Relaxed structures: In0.875Ga0.125As/Al0.625Ga0.375As0.5Sb0.5 on In0.375Al0.625As(001)

Each layer is strained to the substrate's lattice, and an alloy is one quasirandom cell.

Bulk Al0.625Ga0.375As0.5Sb0.5, strained in its (001) plane (10 Al, 8 As, 6 Ga and 8 Sb atoms), relaxed in r2SCAN+rVV10:
32
Lattice="8.235 0 0 0 8.235 0 0 0 11.9371" pbc="T T T"
Al 4.011 4.12 0.646
Ga 0.111 4.225 0.753
Ga 4.11 8.224 0.758
Al 0.004 8.132 0.856
Sb 6.156 4.144 2.194
As 2.101 4.152 2.182
As 2.089 8.205 2.185
As 6.144 8.189 2.184
Ga 2.068 2.058 3.517
Ga 6.177 1.938 3.615
Al 2.162 6.185 3.609
Ga 6.072 6.28 3.727
As 4.071 6.223 5.149
Sb 0.037 2.016 5.157
Sb 4.088 2.03 5.158
Sb 0.027 6.215 5.168
Al 4.111 4.246 6.586
Al 8.228 4.114 6.718
Al 4.007 8.122 6.704
Ga 0.114 8.232 6.816
Sb 6.152 8.204 8.248
Sb 2.098 4.145 8.264
Sb 6.126 4.158 8.266
As 2.103 8.19 8.26
Al 2.17 1.937 9.703
Al 6.048 2.057 9.82
Al 2.064 6.283 9.815
Al 6.182 6.19 9.929
Sb 0.027 2.035 11.247
As 4.085 6.209 11.248
As 4.07 2.02 11.259
As 0.041 6.22 11.255

A superlattice of the two layers (13 Al, 36 As, 14 Ga, 21 In and 12 Sb atoms), relaxed in r2SCAN:
96
Lattice="8.235 0 0 0 8.235 0 0 0 36.6667" pbc="T T T"
Ga 4.113 4.181 0.683
In 4.088 8.165 0.722
In 0.031 -0.001 0.801
In 8.229 4.118 0.764
As 2.171 4.121 2.218
As 6.054 4.133 2.204
As 6.156 8.23 2.302
As 2.082 0.002 2.372
In 6.136 2.085 3.846
In 2.096 2.1 3.907
In 2.075 6.138 3.885
In 6.158 6.156 3.861
As 8.206 2.072 5.449
As 8.225 6.16 5.443
As 4.146 2.065 5.515
As 4.125 6.171 5.473
In 4.147 4.138 7.079
In 8.203 4.126 7.058
In 4.142 8.213 7.074
In 8.204 8.222 7.056
As 2.061 0.003 8.624
As 2.054 4.113 8.602
As 6.179 4.211 8.705
As 6.165 8.135 8.726
In 2.084 2.073 10.203
In 6.157 2.071 10.198
In 2.079 6.161 10.196
Ga 6.159 6.154 10.198
As 8.136 6.17 11.639
As 0 2.057 11.74
As 4.216 6.082 11.733
As 4.125 2.154 11.829
Ga 4.142 4.137 13.272
In 8.22 4.142 13.277
In 4.154 8.213 13.271
In 8.201 8.203 13.266
As 2.16 4.14 14.739
As 6.083 4.119 14.785
As 2.056 8.219 14.799
As 6.182 0.001 14.894
In 2.065 2.065 16.353
In 6.174 2.091 16.436
In 6.158 6.146 16.429
In 2.085 6.174 16.381
As 4.09 2.046 18.005
As 0.031 2.072 18.016
As 0.025 6.176 17.988
As 4.1 6.183 18.028
Al 4.027 4.107 19.335
Ga 4.111 0.005 19.396
Ga 0.083 4.143 19.371
Al 0.012 8.225 19.378
As 2.076 4.135 20.806
As 2.062 8.225 20.779
As 6.175 8.212 20.777
Sb 6.167 4.123 20.858
Ga 2.063 2.054 22.148
Al 2.134 6.193 22.202
Ga 6.179 1.92 22.261
Ga 6.102 6.298 22.33
As 4.07 6.234 23.729
Sb 0.039 2.014 23.793
Sb 4.084 2.029 23.787
Sb 0.032 6.22 23.798
Al 4.111 4.263 25.191
Al 8.225 4.117 25.343
Al 4.007 8.115 25.315
Ga 0.119 -0.001 25.443
Sb 2.1 4.149 26.879
Sb 6.121 4.164 26.886
As 2.108 8.187 26.875
Sb 6.151 8.203 26.862
Al 2.167 1.933 28.315
Al 6.046 2.054 28.435
Al 2.061 6.288 28.43
Al 6.186 6.197 28.548
Sb 0.027 2.022 29.872
As 4.065 2.012 29.863
As 0.045 6.237 29.88
As 4.083 6.217 29.851
Al 4.005 4.121 31.164
Ga 0.122 4.229 31.291
Ga 4.111 8.222 31.311
Al 0.007 8.131 31.451
Sb 6.146 4.148 32.69
As 2.116 4.159 32.719
As 2.118 8.196 32.772
As 6.119 8.175 32.77
Ga 6.157 1.976 34.139
Ga 2.091 2.076 34.071
Al 2.199 6.159 34.197
Ga 6.024 6.225 34.289
Sb 0.023 2.04 35.634
Sb 0.012 6.193 35.644
Sb 4.106 2.125 35.725
As 4.08 6.099 35.788
